Relaxed point defects in TcPd5Fe2 (I4/mmm)

Each is one defect in a periodic cell, named by the atoms that it adds and removes. Nearby atoms may have rearranged, and its site needn't be the most stable one. Unless it was free, the lattice is the bulk crystal's, which may come from another functional.

One Fe vacancy (Fe15Pd40Tc8, net moment 4.4 μB), relaxed in r2SCAN:
63
Lattice="5.4905 5.4905 -7.6161 -5.4905 5.4905 -7.6161 0 21.9622 -15.2323" pbc="T T T"
Pd -2.743 24.707 -22.848
Fe 0 24.707 -22.848
Pd 2.743 24.707 -22.848
Pd -4.117 23.336 -20.944
Pd -1.372 23.336 -20.944
Pd 1.372 23.336 -20.944
Pd 4.117 23.336 -20.944
Pd -4.117 26.078 -20.944
Pd 4.117 26.078 -20.944
Pd 0 16.472 -19.039
Fe 0 19.217 -19.039
Fe -2.745 21.962 -19.04
Pd 0 21.962 -19.039
Fe 2.745 21.962 -19.04
Pd -1.374 17.846 -17.136
Pd 1.374 17.846 -17.136
Pd -4.119 20.588 -17.137
Pd -1.374 20.588 -17.136
Pd 1.374 20.588 -17.136
Pd 4.119 20.588 -17.137
Pd -1.373 23.332 -17.139
Pd 1.373 23.332 -17.139
Tc 0 11.011 -15.232
Pd -2.731 13.726 -15.232
Pd 2.731 13.726 -15.232
Tc 0 16.442 -15.232
Fe -2.756 16.461 -15.232
Fe 2.756 16.461 -15.232
Fe 0 19.217 -15.232
Pd -1.373 12.351 -13.326
Pd 1.373 12.351 -13.326
Pd -4.116 15.099 -13.33
Pd -1.373 15.102 -13.326
Pd 1.373 15.102 -13.326
Pd 4.116 15.099 -13.33
Tc -2.747 8.236 -11.418
Fe 0 8.236 -11.426
Tc 2.747 8.236 -11.418
Fe -2.745 10.981 -11.424
Pd 0 10.981 -11.425
Fe 2.745 10.981 -11.424
Tc -2.743 13.726 -11.43
Fe 0 13.726 -11.449
Tc 2.743 13.726 -11.43
Pd 0 16.472 -11.425
Pd -1.374 6.864 -9.518
Pd 1.374 6.864 -9.518
Pd -4.118 9.611 -9.523
Pd -1.374 9.608 -9.518
Pd 1.374 9.608 -9.518
Pd 4.118 9.611 -9.523
Pd -1.372 12.355 -9.521
Pd 1.372 12.355 -9.521
Fe -2.735 5.502 -7.616
Tc 0 5.49 -7.616
Fe 2.735 5.502 -7.616
Fe 0 8.236 -7.616
Tc 0 10.982 -7.616
Pd -1.372 4.117 -5.712
Pd 1.372 4.117 -5.712
Pd -1.374 6.864 -5.714
Pd 1.374 6.864 -5.714
Fe 0 2.745 -3.783
